Relaxed structures: R32 Ni3S2(21-31) on P63/mcm Ti5Si3(10-10)

3 cells of Ni3S2(21-31) on 3 of Ti5Si3(10-10), with [1-213] along [1-213]; the film is strained by +4.8% and −0.2% in the plane and −1.8% along its normal. The learned potential PET-MAD placed the film on the substrate, for up to three pairs of terminations. DFT then relaxed up to 6 Å on each side of the interface, with the rest of the substrate held and the rest of the film rigid, and the same atoms of each slab alone.

The interface (63 Ni, 42 S, 36 Si and 60 Ti atoms), relaxed in r2SCAN+rVV10:
201
Lattice="5.1035 7.44 0 -10.207 7.44 0 0 0 38.4" pbc="T T F"
Si -3.839 2.916 7.313
Si 1.265 2.915 7.313
Si -1.266 4.529 7.313
Si -3.839 10.355 7.313
Si -6.37 11.969 7.313
Si -1.266 11.969 7.313
Ti -1.284 1.917 7.416
Ti -3.823 5.529 7.415
Ti 1.281 5.529 7.415
Ti -6.388 9.357 7.416
Ti -1.284 9.357 7.416
Ti -3.823 12.969 7.415
Ti -6.378 6.496 8.896
Ti -1.275 6.496 8.896
Ti 3.829 6.496 8.896
Ti -8.932 8.384 8.896
Ti -3.829 8.384 8.896
Ti 1.275 8.384 8.896
Ti -5.104 3.72 9.464
Ti -2.551 3.721 9.457
Ti 0 3.72 9.464
Ti 2.552 3.721 9.457
Ti -5.104 11.16 9.464
Ti -2.551 11.161 9.457
Si -1.277 1.449 9.846
Si -3.827 5.991 9.845
Si 1.276 5.991 9.845
Si -6.381 8.889 9.846
Si -1.277 8.889 9.846
Si -3.827 13.431 9.845
Si 1.278 2.254 11.221
Si -6.379 5.185 11.223
Si -1.275 5.185 11.223
Si -3.825 9.694 11.221
Si 1.279 9.694 11.221
Si -6.379 12.625 11.223
Ti 0 0 11.614
Ti -7.655 7.44 11.613
Ti -5.104 7.44 11.614
Ti -2.551 7.44 11.613
Ti 0 7.44 11.614
Ti 2.552 7.44 11.613
Ti -1.276 2.79 12.13
Ti -3.828 4.65 12.13
Ti 1.276 4.65 12.13
Ti -6.379 10.23 12.13
Ti -1.276 10.23 12.13
Ti -3.828 12.09 12.13
Si -8.935 6.641 13.744
Si 1.303 6.644 13.741
Si -6.38 8.239 13.75
Si -1.289 8.239 13.737
Ti 1.26 1.871 13.754
Ti -6.385 5.567 13.763
Ti -1.273 5.565 13.751
Ti 3.832 5.584 13.753
Si -3.826 6.629 13.756
Si 3.807 8.244 13.761
Ti -3.825 9.297 13.763
Ti 1.276 9.307 13.757
Ti -1.282 2.81 15.346
Ti -3.841 4.619 15.337
Ti 1.286 4.643 15.302
Ti -6.371 10.278 15.283
Ti -1.265 10.268 15.27
Ti -3.84 12.043 15.266
Ti 0.006 7.438 15.846
Ti -0.004 0.01 15.908
Ti -7.67 7.428 15.887
Ti -5.111 7.407 15.908
Ti 2.552 7.409 15.944
Ti -2.552 7.459 15.909
Si 1.295 2.285 16.275
Si -6.492 5.149 16.311
Si -1.279 5.172 16.283
Si -3.793 9.702 16.312
Si 1.252 9.694 16.296
Si -6.305 12.625 16.285
Si -6.409 8.949 17.489
Si -1.201 8.986 17.524
Si -1.291 1.469 17.61
Si -3.814 5.948 17.598
Si 1.188 5.97 17.61
Si -3.797 13.341 17.563
Ti -5.125 3.768 18.025
Ti 2.554 3.822 17.999
Ti -5.075 11.12 18.048
Ti -2.54 3.687 18.131
Ti -0.018 3.748 18.162
Ti -1.284 6.596 18.432
Ti -2.567 11.111 18.374
Ti -6.38 6.486 18.528
Ti -3.871 8.31 18.54
Ti -8.921 8.39 18.516
Ti 1.262 8.416 18.611
Ti 3.797 6.41 18.662
Ni -6.71 9.458 19.649
Ni -1.079 1.794 19.806
Ni -3.523 5.348 19.797
S 1.51 2.943 19.931
S -4.238 3.101 20.011
S -1.297 4.995 20.032
S -2.358 9.304 20.129
S -5.689 11.732 20.211
S -10.045 7.367 20.32
S 2.086 7.032 20.399
S -5.463 7.862 20.404
S -2.128 12.429 20.446
Ni -7.567 7.194 20.615
Ni -4.405 9.888 20.565
Ni 2.444 4.841 20.711
Ni 0.078 6.607 20.927
Ni -2.342 7.298 20.893
Ni 0.069 3.855 21.205
Ni 1.801 9.128 21.186
Ni -5.352 4.24 21.573
Ni -0.689 9.124 21.745
Ni 3.62 7.745 21.936
Ni -4.043 11.893 21.853
S -1.419 2.55 22.014
S -3.892 5.893 21.986
Ni -9.346 6.886 22.256
Ni -5.79 6.83 22.375
S -7.724 8.386 22.434
Ni -2.943 3.965 22.524
Ni 0.518 1.836 22.569
S -0.772 7.177 22.842
S -4.215 9.745 22.846
S 2.606 4.624 22.912
S -0.902 10.566 23.505
Ni 1.143 6.231 23.616
Ni -2.583 6.248 23.697
Ni -6.046 8.8 23.724
Ni -2.259 8.761 23.663
Ni -5.647 11.244 23.711
Ni 0.805 3.846 23.755
S 2.45 7.944 23.799
S -4.321 12.959 23.808
Ni 3.733 6.166 24.082
Ni 0.313 8.668 24.055
Ni -3.055 11.118 24.111
S -6.112 6.665 24.578
S 0.59 1.786 24.703
S -2.765 4.208 24.655
Ni 3.863 8.298 25.45
Ni 0.461 10.778 25.45
Ni -2.942 13.258 25.45
Ni -0.844 3.326 25.5
S 0.435 5.14 25.485
Ni -4.246 5.806 25.5
S -2.968 7.62 25.485
Ni -7.648 8.286 25.5
S -6.37 10.1 25.485
Ni 1.663 3.198 25.948
Ni -1.739 5.678 25.948
Ni -5.142 8.158 25.948
S 3.671 6.218 26.392
S 0.269 8.698 26.392
S -3.133 11.178 26.392
S -1.742 2.19 27.108
S -5.145 4.67 27.108
S -8.547 7.15 27.108
Ni 1.798 5.372 27.233
Ni -1.604 7.852 27.233
Ni -5.007 10.332 27.233
Ni 2.201 7.795 27.315
Ni -1.202 10.275 27.315
Ni -4.604 12.755 27.315
Ni 4.727 7.65 27.728
Ni 1.325 10.13 27.728
Ni -2.078 12.61 27.728
S 1.968 3.362 28.135
S -1.435 5.842 28.135
S -4.837 8.322 28.135
Ni 0.025 2.568 28.201
Ni -3.377 5.048 28.201
Ni -6.78 7.528 28.201
S 1.491 6.731 29.124
S -1.911 9.211 29.124
S -5.313 11.691 29.124
Ni 0.282 4.906 29.199
Ni -3.12 7.386 29.199
Ni -6.522 9.866 29.199
Ni 2.827 4.919 29.437
Ni -0.576 7.399 29.437
Ni -3.978 9.879 29.437
S 0.103 0.866 29.829
S -3.299 3.346 29.829
S -6.702 5.826 29.829
Ni 3.281 7.524 29.778
Ni -0.122 10.004 29.778
Ni -3.524 12.484 29.778
Ni -1.294 2.592 30.321
Ni -4.696 5.072 30.321
Ni -8.098 7.552 30.321
Ni 1.318 2.598 30.451
Ni -2.085 5.079 30.451
Ni -5.487 7.559 30.451
S -0.147 4.176 31.225
S -3.55 6.656 31.225
S -6.952 9.136 31.225

The strained slab of R32 Ni3S2(21-31) alone (63 Ni and 42 S atoms), relaxed in r2SCAN+rVV10:
105
Lattice="5.1035 7.44 0 -10.207 7.44 0 0 0 25.6" pbc="T T F"
S 1.604 3.146 6.879
S -1.798 5.626 6.879
S -5.201 8.106 6.879
Ni 0.151 4.744 7.702
S 1.424 6.499 7.698
Ni -3.252 7.224 7.702
S -1.979 8.979 7.697
Ni -6.654 9.703 7.701
S -5.381 11.459 7.697
Ni -0.098 2.295 7.826
Ni -3.5 4.775 7.826
Ni -6.902 7.255 7.825
Ni 2.651 4.615 8.097
Ni -0.751 7.095 8.097
Ni -4.154 9.575 8.096
S 4.669 7.718 8.578
S 1.266 10.198 8.578
S -2.136 12.678 8.577
Ni -1.898 1.791 9.446
Ni -5.3 4.271 9.446
Ni 2.791 6.746 9.406
Ni -8.703 6.751 9.445
Ni -0.611 9.226 9.406
Ni -4.014 11.706 9.406
S -0.631 3.6 9.482
S -4.034 6.08 9.482
S -7.436 8.559 9.482
Ni 0.633 1.621 9.998
Ni -2.769 4.101 9.998
Ni -6.172 6.581 9.997
S 2.639 4.708 10.352
S -0.764 7.188 10.352
S -4.166 9.668 10.352
Ni 0.773 3.792 11.188
Ni -2.629 6.272 11.188
Ni 1.149 6.267 11.238
S 2.45 8.068 11.197
Ni -2.253 8.747 11.238
Ni -6.032 8.752 11.188
S -0.952 10.548 11.198
Ni -5.655 11.227 11.238
S -4.354 13.028 11.197
Ni 3.68 6.13 11.68
Ni 0.278 8.61 11.68
Ni -3.124 11.09 11.68
S 0.621 1.727 12.143
S -2.782 4.207 12.143
S -6.184 6.687 12.143
Ni 3.837 8.285 12.949
Ni 0.434 10.765 12.949
Ni -2.968 13.244 12.949
Ni -0.87 3.313 12.999
S 0.409 5.126 12.984
Ni -4.272 5.793 12.999
S -2.994 7.606 12.984
Ni -7.674 8.273 12.999
S -6.396 10.086 12.984
Ni 1.637 3.185 13.447
Ni -1.765 5.665 13.447
Ni -5.168 8.145 13.447
S 3.645 6.205 13.891
S 0.243 8.685 13.891
S -3.16 11.165 13.891
S -1.768 2.176 14.607
S -5.171 4.656 14.607
S -8.573 7.136 14.607
Ni 1.772 5.358 14.731
Ni -1.63 7.838 14.731
Ni -5.033 10.318 14.731
Ni 2.175 7.781 14.814
Ni -1.228 10.261 14.814
Ni -4.63 12.741 14.814
Ni 4.701 7.636 15.227
Ni 1.299 10.116 15.227
Ni -2.104 12.596 15.227
S 1.942 3.348 15.633
S -1.461 5.828 15.633
S -4.863 8.308 15.633
Ni -0.001 2.555 15.7
Ni -3.403 5.035 15.7
Ni -6.806 7.515 15.7
S 1.465 6.717 16.623
S -1.937 9.197 16.623
S -5.34 11.677 16.623
Ni 0.256 4.893 16.698
Ni -3.146 7.373 16.698
Ni -6.548 9.853 16.698
Ni 2.801 4.905 16.935
Ni -0.602 7.385 16.935
Ni -4.004 9.865 16.935
S 0.077 0.852 17.328
S -3.326 3.332 17.328
S -6.728 5.812 17.328
Ni 3.255 7.51 17.277
Ni -0.148 9.99 17.277
Ni -3.55 12.47 17.277
Ni -1.32 2.579 17.82
Ni -4.722 5.059 17.82
Ni -8.125 7.538 17.82
Ni 1.292 2.585 17.95
Ni -2.111 5.065 17.95
Ni -5.513 7.545 17.95
S -0.174 4.163 18.724
S -3.576 6.643 18.724
S -6.978 9.123 18.724

The interface (63 Ni, 42 S, 36 Si and 60 Ti atoms), relaxed in r2SCAN+rVV10:
201
Lattice="5.1035 7.44 0 -10.207 7.44 0 0 0 38.4" pbc="T T F"
Ti -6.381 6.434 7.259
Ti -1.278 6.434 7.259
Ti 3.826 6.434 7.259
Ti -8.931 8.451 7.259
Ti -3.827 8.451 7.259
Ti 1.276 8.451 7.259
Ti -5.101 3.72 7.687
Ti -2.555 3.721 7.685
Ti 0.002 3.72 7.687
Ti 2.549 3.721 7.685
Ti -5.101 11.16 7.687
Ti -2.555 11.161 7.685
Si -1.275 1.453 7.904
Si -3.828 5.988 7.908
Si 1.275 5.988 7.908
Si -6.378 8.893 7.904
Si -1.275 8.893 7.904
Si -3.828 13.428 7.908
Si 1.278 2.285 9.45
Si -6.379 5.155 9.449
Si -1.275 5.155 9.449
Si -3.825 9.725 9.45
Si 1.278 9.725 9.45
Si -6.378 12.595 9.449
Ti 0 0.001 9.747
Ti -7.655 7.44 9.745
Ti -5.104 7.441 9.747
Ti -2.551 7.44 9.745
Ti 0 7.441 9.747
Ti 2.552 7.44 9.745
Ti -1.276 2.781 10.331
Ti -3.828 4.658 10.331
Ti 1.276 4.658 10.331
Ti -6.379 10.221 10.331
Ti -1.276 10.221 10.331
Ti -3.828 12.098 10.331
Ti 1.276 1.86 11.917
Ti -6.379 5.58 11.917
Ti -1.276 5.58 11.917
Ti 3.828 5.58 11.917
Si -8.931 6.638 11.917
Si -3.828 6.638 11.917
Si 1.276 6.638 11.917
Si -6.379 8.242 11.917
Si -1.276 8.242 11.917
Si 3.828 8.242 11.917
Ti -3.828 9.3 11.917
Ti 1.276 9.3 11.917
Ti -1.304 2.81 13.489
Ti 1.27 4.631 13.492
Ti -6.389 10.23 13.518
Ti -1.294 10.243 13.508
Ti -3.823 12.074 13.49
Ti -3.832 4.667 13.566
Ti 2.54 7.45 14.037
Ti -5.107 14.873 14.018
Ti -5.094 7.427 14.09
Ti -2.569 7.426 14.071
Ti -0.011 7.432 14.067
Ti -7.634 7.46 14.075
Si 1.239 2.25 14.427
Si -1.282 5.184 14.444
Si -3.82 9.703 14.438
Si -6.399 12.621 14.403
Si -6.373 5.171 14.474
Si 1.23 9.713 14.455
Si -3.831 13.433 15.748
Si -1.242 1.464 15.754
Si 1.282 5.968 15.79
Si -1.273 8.901 15.785
Si -6.349 8.924 15.852
Si -3.817 5.97 15.96
Ti -2.555 3.695 16.225
Ti 0.001 3.738 16.162
Ti 2.525 3.709 16.167
Ti -5.121 11.203 16.171
Ti -2.547 11.18 16.238
Ti 0.002 11.135 16.374
Ti 3.817 6.522 16.662
Ti 1.301 8.348 16.713
Ti -6.368 6.527 16.774
Ti -1.292 6.475 16.823
Ti -8.9 8.409 16.76
Ti -3.823 8.385 16.754
Si -3.963 10.432 18.244
Si -6.363 11.992 18.209
Ti -1.144 1.555 18.273
Si -1.225 4.216 18.323
Ti 1.388 5.585 18.317
Ti -1.467 9.298 18.256
Ti -3.93 13.111 18.253
Si -3.496 2.842 18.428
Si 1.163 3.006 18.35
Ti -6.385 9.384 18.459
Si -1.401 12.028 18.455
Ti -3.84 5.638 18.667
S -7.597 7.441 18.713
S 0.119 7.555 18.716
Ni -3.926 8.454 19.319
Ni -1.065 5.961 19.55
Ni 3.721 6.35 19.625
Ni 2.623 3.901 19.919
Ni -3.122 11.38 20.113
Ni 0.361 9.265 20.18
S -0.622 0.909 20.392
S -4.657 12.828 20.405
Ni -2.334 2.195 20.502
S -3.728 3.889 20.462
S -1.805 9.722 20.513
Ni -0.743 11.668 20.614
S -3.858 6.962 20.877
Ni -8.061 6.507 20.974
S -7.191 9.517 21.05
S -0.463 4.749 21.236
S 2.736 5.562 21.746
Ni -5.203 8.683 21.697
Ni -5.676 6.3 21.9
Ni -1.891 6.389 21.909
Ni -9.086 8.692 21.87
Ni 1.424 3.793 21.992
Ni -2.289 3.986 22.111
S -0.401 8.014 22.065
S -4.08 10.501 22.107
Ni -2.575 8.755 22.347
Ni -6.278 11.068 22.328
Ni 0.683 6.162 22.419
S -2.445 1.858 22.861
S -5.882 4.311 22.892
S -9.192 6.75 22.922
S -5.97 7.645 23.649
Ni -6.026 13.263 23.591
Ni -0.537 0.869 23.717
S 0.761 2.645 23.724
Ni -7.329 5.85 23.691
Ni -2.634 10.813 23.727
Ni -3.93 3.403 23.801
S -2.665 5.265 23.797
Ni 0.856 8.335 23.756
Ni -1.39 3.22 24.231
Ni -4.805 5.737 24.208
Ni -8.179 8.219 24.18
S 0.66 6.257 24.636
S -2.756 8.738 24.591
S -6.186 11.253 24.575
Ni -1.242 5.385 25.456
Ni 2.558 5.374 25.506
S 3.836 7.187 25.491
Ni -4.644 7.865 25.456
Ni -0.845 7.854 25.506
S 0.433 9.667 25.491
Ni -8.047 10.345 25.456
Ni -4.247 10.334 25.506
S -2.969 12.147 25.491
Ni 1.662 7.726 25.954
Ni -1.74 10.206 25.954
Ni -5.143 12.686 25.954
S -1.433 3.305 26.398
S -4.836 5.785 26.398
S -8.238 8.265 26.398
S 1.659 4.237 27.114
S -1.744 6.717 27.114
S -5.146 9.197 27.114
Ni -3.307 2.459 27.238
Ni -6.709 4.939 27.238
Ni -10.112 7.419 27.238
Ni 0.498 2.402 27.321
Ni -2.904 4.882 27.321
Ni -6.307 7.362 27.321
Ni -0.378 4.737 27.734
Ni -3.78 7.217 27.734
Ni -7.182 9.697 27.734
S 1.966 7.889 28.14
S -1.436 10.369 28.14
S -4.838 12.849 28.14
Ni 0.024 7.096 28.207
Ni -3.379 9.576 28.207
Ni -6.781 12.056 28.207
S -0.211 1.338 29.13
S -3.614 3.818 29.13
S -7.016 6.298 29.13
Ni 3.683 6.954 29.204
Ni 0.281 9.434 29.204
Ni -3.121 11.914 29.204
Ni -2.278 2.006 29.442
Ni -5.681 4.486 29.442
Ni -9.083 6.966 29.442
Ni -1.824 4.611 29.784
S 0.102 5.393 29.834
Ni -5.227 7.091 29.784
S -3.301 7.873 29.834
Ni -8.629 9.571 29.784
S -6.703 10.353 29.834
Ni 2.107 4.639 30.327
Ni -1.295 7.119 30.327
Ni -4.697 9.599 30.327
Ni 1.316 7.126 30.457
Ni -2.086 9.606 30.457
Ni -5.488 12.086 30.457
S 3.254 6.223 31.231
S -0.149 8.704 31.231
S -3.551 11.183 31.231

The interface (63 Ni, 42 S, 36 Si and 60 Ti atoms), relaxed in r2SCAN+rVV10:
201
Lattice="5.1035 7.44 0 -10.207 7.44 0 0 0 38.4" pbc="T T F"
Si 1.276 2.251 7.145
Si -6.381 5.204 7.144
Si -1.277 5.204 7.144
Si -3.827 9.691 7.145
Si 1.276 9.691 7.145
Si -6.381 12.644 7.144
Ti 0.001 0.006 7.513
Ti -7.657 7.449 7.516
Ti -5.103 7.446 7.513
Ti -2.553 7.449 7.516
Ti 0 7.446 7.513
Ti 2.55 7.449 7.516
Ti -1.27 2.777 8.002
Ti -3.825 4.681 7.987
Ti 1.278 4.681 7.987
Ti -6.374 10.217 8.002
Ti -1.27 10.217 8.002
Ti -3.825 12.121 7.987
Si -8.933 6.625 9.645
Si -3.829 6.625 9.645
Si 1.274 6.625 9.645
Si -6.377 8.258 9.647
Si -1.274 8.258 9.647
Si 3.83 8.258 9.647
Ti 1.277 1.898 9.682
Ti -6.382 5.544 9.682
Ti -1.278 5.544 9.682
Ti -3.826 9.338 9.682
Ti 1.277 9.338 9.682
Ti -6.382 12.984 9.682
Ti -1.277 2.793 11.262
Ti -3.83 4.647 11.26
Ti 1.274 4.647 11.26
Ti -6.381 10.233 11.262
Ti -1.277 10.233 11.262
Ti -3.83 12.087 11.26
Ti 0.001 0 11.79
Ti -7.655 7.441 11.789
Ti -5.103 7.44 11.79
Ti -2.552 7.441 11.789
Ti 0.001 7.44 11.79
Ti 2.552 7.441 11.789
Si 1.276 2.261 12.171
Si -6.379 5.179 12.171
Si -1.276 5.179 12.171
Si -3.828 9.701 12.171
Si 1.276 9.701 12.171
Si -6.379 12.619 12.171
Si -1.276 1.459 13.56
Si -3.828 5.981 13.56
Si 1.276 5.981 13.56
Si -6.379 8.899 13.56
Si -1.276 8.899 13.56
Si -3.828 13.421 13.56
Ti -0.012 3.735 13.924
Ti 0.011 11.145 13.932
Ti -5.092 11.151 13.932
Ti -2.555 3.721 13.971
Ti 2.554 3.726 13.957
Ti -2.546 11.156 13.957
Ti -6.384 6.5 14.499
Ti -1.285 6.495 14.489
Ti 3.849 6.506 14.47
Ti -8.939 8.382 14.453
Ti -3.828 8.362 14.45
Ti 1.278 8.371 14.482
Ti 1.292 5.648 16.049
Ti -3.772 12.922 16.024
Ti -1.352 1.817 16.117
Si -3.856 2.908 16.115
Si 1.16 2.999 16.059
Si -1.242 4.492 16.134
Ti -3.796 5.561 16.086
Ti -1.278 9.246 16.093
Ti -6.386 9.31 16.063
Si -3.852 10.304 16.092
Si -1.206 11.894 16.087
Si -6.322 11.963 16.084
Ti -8.881 8.373 17.407
Ti -6.312 6.421 17.626
Ti 4.026 6.581 17.581
Ti -3.897 8.268 17.635
Ti -1.224 6.41 17.801
Ti 1.226 8.467 17.807
Ti -7.625 11.091 18.152
Ti -2.56 11.142 18.23
Ti -2.543 3.6 18.291
Ti -0.021 11.097 18.295
Ti -5.077 11.157 18.302
Ti 0.03 3.871 18.38
Si 1.563 6.056 18.45
Si -3.763 13.573 18.396
Si -6.618 8.696 18.524
Si -1.357 8.798 18.544
Si -0.913 1.517 18.636
Si -3.728 5.912 18.622
Ni 1.318 1.99 19.61
S -3.712 9.469 19.747
Ni -5.333 7.142 19.774
S -0.146 5.952 19.97
Ni -2.704 7.539 20.015
S 0.557 9.539 20.001
S 3.546 7.448 20.14
Ni -5.208 13.245 20.138
Ni -2.096 5.192 20.176
S -6.563 11.614 20.21
S -3.199 12.392 20.171
Ni 1.576 4.689 20.301
Ni 1.401 7.448 20.434
Ni -5.844 9.623 20.388
Ni -1.633 9.917 20.511
S -1.937 3.249 21.181
S -5.35 5.637 21.332
S -8.768 8.141 21.343
Ni 0.015 2.335 21.985
Ni -6.81 7.251 22.021
Ni 1.397 9.721 22.04
Ni -2.08 12.189 22.021
S -2.262 6.685 22.076
Ni 4.714 7.303 22.089
Ni -3.442 4.8 22.169
S 1.18 4.105 22.338
S -5.626 9.028 22.412
Ni -4.338 7.191 22.498
Ni -7.711 9.643 22.544
Ni -0.972 4.666 22.554
S 1.158 7.665 22.881
S -2.189 10.153 22.86
S -5.651 12.731 23.012
Ni -0.752 6.827 23.739
S -0.769 1.18 23.844
S -4.158 3.592 23.849
Ni 2.708 4.342 23.832
S -7.554 6.084 23.836
Ni 3.051 6.803 23.843
Ni -4.056 9.301 23.81
Ni -0.329 9.259 23.803
Ni -3.761 11.763 23.829
Ni 2.179 9.123 24.297
Ni -1.236 11.601 24.292
Ni -4.617 14.121 24.329
S -0.904 4.777 24.743
S -4.27 7.221 24.752
S -7.698 9.713 24.768
Ni 0.642 1.38 25.57
Ni 1.039 3.848 25.62
Ni -2.76 3.86 25.57
S 2.318 5.661 25.605
Ni -6.162 6.34 25.57
Ni -2.363 6.328 25.62
S -1.085 8.141 25.605
Ni -5.765 8.808 25.62
S -4.487 10.621 25.605
Ni 0.144 6.2 26.068
Ni -3.259 8.68 26.068
Ni -6.661 11.16 26.068
S 2.152 9.22 26.512
S -1.25 11.7 26.512
S -4.653 14.18 26.512
S 0.141 2.711 27.228
S -3.262 5.191 27.228
S -6.664 7.671 27.228
Ni -1.02 0.876 27.435
Ni -4.422 3.356 27.435
Ni -7.825 5.836 27.435
Ni 3.681 5.893 27.352
Ni 0.279 8.373 27.352
Ni -3.124 10.853 27.352
Ni -1.896 3.211 27.848
Ni -5.298 5.691 27.848
Ni -8.701 8.171 27.848
Ni 1.908 3.09 28.321
Ni -1.494 5.57 28.321
S 0.448 6.363 28.254
Ni -4.897 8.05 28.321
S -2.954 8.843 28.254
S -6.356 11.323 28.254
S 3.374 7.252 29.244
S -0.028 9.732 29.244
S -3.431 12.212 29.244
Ni 2.165 5.428 29.319
Ni -1.237 7.908 29.319
Ni -4.639 10.388 29.319
Ni 1.307 7.92 29.556
Ni -2.095 10.4 29.556
Ni -5.498 12.88 29.556
Ni 0.06 0.605 29.898
Ni -3.342 3.085 29.898
S -1.417 3.867 29.948
Ni -6.745 5.565 29.898
S -4.819 6.347 29.948
S -8.221 8.827 29.948
Ni 0.589 3.113 30.441
Ni -2.813 5.593 30.441
Ni -6.216 8.073 30.441
Ni -0.202 5.6 30.571
Ni -3.604 8.08 30.571
Ni -7.007 10.56 30.571
S 1.735 4.698 31.345
S -1.667 7.178 31.345
S -5.069 9.658 31.345
